Relaxed surfaces of Y3CoNi2Al3 (P-62m)

Miller indices refer to the conventional cell with roughly a = 7.0 Å, c = 3.8 Å. A slab's termination, or an adsorbate's site, needn't be the most stable one. Unless it was free, the lattice is the bulk crystal's, which may come from another functional.

A (11-20) slab (9 Al, 3 Co, 6 Ni and 9 Y atoms), relaxed in r2SCAN with the first 9 atoms held:
27
Lattice="3.8508 0 0 0 12.0617 0 0 0 24.6797" pbc="T T F"
Al 1.925 4.636 11.132
Al 1.925 7.426 11.132
Ni 1.925 2.01 11.937
Co 0 6.031 11.937
Ni 1.925 10.051 11.937
Y 0 0 12.52
Y 0 3.52 13.387
Y 0 8.542 13.387
Al 1.925 6.031 13.548
Al 1.925 1.359 7.815
Al 1.925 10.703 7.815
Co 0 0 8.581
Ni 1.925 3.851 8.646
Ni 1.925 8.21 8.646
Y 0 6.031 9.035
Y 0 2.525 9.94
Y 0 9.537 9.94
Al 1.925 0 10.2
Al 1.925 1.423 14.574
Al 1.925 10.638 14.574
Co 0 0 15.366
Ni 1.925 3.959 15.407
Ni 1.925 8.102 15.407
Y 0 6.031 15.929
Al 1.925 0 16.847
Y 0 2.443 16.792
Y 0 9.618 16.792

A (11-21) slab (15 Al, 5 Co, 10 Ni and 15 Y atoms), relaxed in r2SCAN with the first 15 atoms held:
45
Lattice="7.9576 0 0 -1.1836 7.8691 0 0 0 27.0188" pbc="T T F"
Y 6.179 3.329 11.405
Y 2.373 6.606 11.405
Ni 3.979 1.541 11.621
Ni 0.932 4.164 11.621
Al 5.138 5.968 12.815
Co 0 0 12.912
Y 3.132 3.638 13.344
Al 2.341 0.582 13.606
Al 0.227 2.402 13.606
Y 5.42 0.901 13.987
Y 0.085 5.494 13.987
Ni 5.842 3.705 14.203
Ni 2.795 6.328 14.203
Al 0.227 0.264 15.398
Co 1.863 2.165 15.495
Al 1.356 1.575 7.829
Co 2.902 3.372 8.077
Y 6.166 7.162 8.29
Al 5.281 4.033 8.44
Al 3.203 5.822 8.44
Y 4.307 1.175 8.824
Y 0.521 4.434 8.824
Ni 7.006 1.994 8.951
Ni 0.93 7.225 8.951
Al 3.254 3.78 10.342
Co 4.951 5.751 10.26
Y 1.269 1.474 10.809
Al 6.323 0.255 11.028
Al -0.688 6.291 11.028
Y 5.02 5.831 15.898
Al 4.206 2.759 16.202
Al 2.103 4.57 16.202
Y 7.295 3.05 16.529
Y 1.931 7.668 16.529
Ni 5.826 0.661 16.944
Ni -0.213 5.859 16.944
Al 2.111 2.452 18.015
Co 3.808 4.424 18.021
Y 0.153 0.178 18.486
Al 6.118 4.926 18.721
Al 3.962 6.782 18.721
Ni 2.986 0.174 19.084
Ni -0.272 2.978 19.084
Y 4.926 2.123 19.164
Y 1.367 5.187 19.164

A (10-10) slab (9 Al, 3 Co, 6 Ni and 9 Y atoms), relaxed in r2SCAN with the first 12 atoms held:
27
Lattice="3.8508 0 0 0 6.9638 0 0 0 32.777" pbc="T T F"
Al 1.925 0.805 13.065
Ni 1.925 3.482 13.681
Y 0 5.514 14.181
Y 0 2.032 15.191
Ni 1.925 0 15.691
Al 1.925 4.287 16.307
Al 1.925 1.871 17.701
Co 0 3.482 17.701
Y 0 6.381 17.701
Al 1.925 4.287 19.096
Ni 1.925 0 19.712
Y 0 2.032 20.212
Ni 1.925 0.126 7.929
Y 0 2.001 8.236
Y 0 5.532 9.166
Ni 1.925 3.457 9.733
Al 1.925 0.808 10.291
Co 0 0.011 11.637
Y 0 2.905 11.663
Al 1.925 5.348 11.659
Y 0 5.48 21.186
Ni 1.925 3.394 21.914
Al 1.925 0.779 22.268
Al 1.925 5.256 23.582
Co 0 6.816 23.721
Y 0 2.715 23.824
Al 1.925 0.472 24.979

A (20-21) slab (15 Al, 5 Co, 10 Ni and 15 Y atoms), relaxed in r2SCAN with the first 16 atoms held:
45
Lattice="6.9638 0 0 3.4819 9.7819 0 0 0 26.3809" pbc="T T F"
Al 6.159 0.656 11.122
Y 4.065 3.032 11.211
Co 6.964 3.032 11.211
Al 6.159 5.408 11.3
Ni 3.482 0.277 11.607
Y 8.413 7.612 11.608
Al 8.574 4.548 12.398
Y 1.45 1.484 13.188
Ni 3.482 8.819 13.19
Al 6.159 3.688 13.496
Y 4.065 6.064 13.585
Co 6.964 6.064 13.585
Al 6.159 8.44 13.674
Y 4.932 0.862 13.983
Ni 3.482 3.308 13.981
Al 8.574 7.58 14.772
Al 5.029 8.185 7.918
Y 4.957 5.173 8.541
Ni 3.633 2.69 8.68
Al 9.57 7.377 8.779
Y 7.593 9.755 8.792
Al 6.138 2.253 8.953
Co 3.517 9.676 8.983
Ni 6.957 7.055 9.09
Y 8.375 4.559 9.277
Al 1.635 1.501 9.932
Ni 3.466 5.762 10.737
Y 4.955 8.223 10.89
Y 8.407 4.488 15.488
Ni 6.962 2.052 15.651
Al 6.203 6.716 15.86
Y 4.075 9.061 15.939
Al 2.658 1.702 15.987
Co 7.026 9.096 16.016
Y 4.968 3.903 16.39
Ni 3.469 6.313 16.489
Al 5.143 0.847 17.246
Ni 7.171 5.237 17.812
Y 8.455 7.623 17.907
Co 3.353 2.435 18.096
Al 2.649 0.065 18.19
Al 2.631 4.728 18.326
Y 7.603 2.388 18.373
Ni 3.702 9.407 18.494
Y 5.048 6.854 18.619

A (21-30) slab (15 Al, 5 Co, 10 Ni and 15 Y atoms), relaxed in r2SCAN with the first 18 atoms held:
45
Lattice="3.8508 0 0 0 18.4245 0 0 0 27.3702" pbc="T T F"
Ni 1.925 2.632 11.744
Y 0 9.32 11.933
Al 1.925 14.378 12.209
Ni 1.925 17.108 12.503
Al 1.925 6.885 12.565
Y 0 0.768 12.696
Al 1.925 11.639 12.736
Y 0 4.389 12.882
Co 0 13.16 13.263
Ni 1.925 9.212 14.023
Y 0 15.9 14.212
Al 1.925 2.534 14.488
Ni 1.925 5.264 14.783
Al 1.925 13.465 14.845
Y 0 7.348 14.975
Al 1.925 18.219 15.016
Y 0 10.969 15.161
Co 0 1.316 15.543
Al 1.925 1.219 7.818
Ni 1.925 3.87 8.152
Y 0 6.005 8.304
Al 1.925 16.97 8.337
Co 0 0.016 8.833
Ni 1.925 14.669 9.628
Y 0 2.737 9.679
Al 1.925 7.847 10.011
Al 1.925 0.318 10.419
Ni 1.925 10.442 10.43
Y 0 12.612 10.413
Al 1.925 5.012 10.466
Y 0 16.222 10.644
Co 0 6.492 10.904
Ni 1.925 15.887 16.274
Y 0 4.08 16.487
Al 1.925 9.126 16.737
Al 1.925 1.766 17.106
Ni 1.925 11.779 17.065
Al 1.925 6.325 17.231
Y 0 13.93 17.174
Y 0 17.683 17.362
Co 0 7.773 17.786
Ni 1.925 4.018 18.409
Y 0 10.553 18.721
Al 1.925 8.17 19.23
Y 0 5.744 19.56

A (21-31) slab (18 Al, 6 Co, 12 Ni and 18 Y atoms), relaxed in r2SCAN with the first 22 atoms held:
54
Lattice="7.9576 0 0 0.6799 10.3609 0 0 0 26.7424" pbc="T T F"
Y 3.132 0.708 11.245
Ni 5.842 1.57 11.246
Co 3.727 5.48 11.573
Al 3.954 7.979 11.647
Ni 1.612 9.391 11.9
Al 2.09 3.615 11.953
Al 6.068 6.217 12.1
Y 1.19 6.621 12.39
Y 8.043 1.491 13.046
Y 4.996 3.448 13.206
Ni 7.706 4.31 13.208
Co 5.59 8.221 13.535
Al 5.138 0.359 13.608
Ni 2.795 1.77 13.862
Al 3.954 6.355 13.915
Al 7.932 8.957 14.062
Y 3.053 9.361 14.351
Y 1.948 4.231 15.008
Y 6.859 6.189 15.168
Ni 1.612 7.05 15.169
Co 6.774 0.6 15.496
Al 7.001 3.099 15.57
Al 0.237 2.519 7.926
Co 7.871 0.028 7.985
Ni 6.042 3.788 8.221
Al 6.992 8.574 8.212
Al 2.263 0.674 8.272
Y 5.427 1.213 8.467
Y 5.046 6.376 9.183
Ni 4.67 9.238 9.159
Y 1.968 8.357 9.303
Co 1.89 2.653 9.652
Al 1.977 5.132 9.682
Ni 7.74 6.66 9.819
Al 4.189 3.51 10.034
Al 0.172 0.848 10.133
Y 7.253 3.899 10.478
Y 6.846 9.101 11.135
Al 5.84 9.087 15.848
Al 1.139 1.336 16.004
Ni 4.701 4.539 15.961
Y 4.22 1.712 16.265
Y 3.893 7.022 16.926
Y 0.77 8.964 17.127
Ni 3.47 9.898 17.121
Co 0.736 3.353 17.412
Al 0.904 5.81 17.536
Ni 6.674 7.253 17.631
Al 6.933 1.553 17.807
Al 3.065 4.068 17.943
Y 6.214 4.448 18.33
Y 5.666 9.702 18.734
Ni 4.617 2.177 18.79
Y 1.856 1.5 18.949
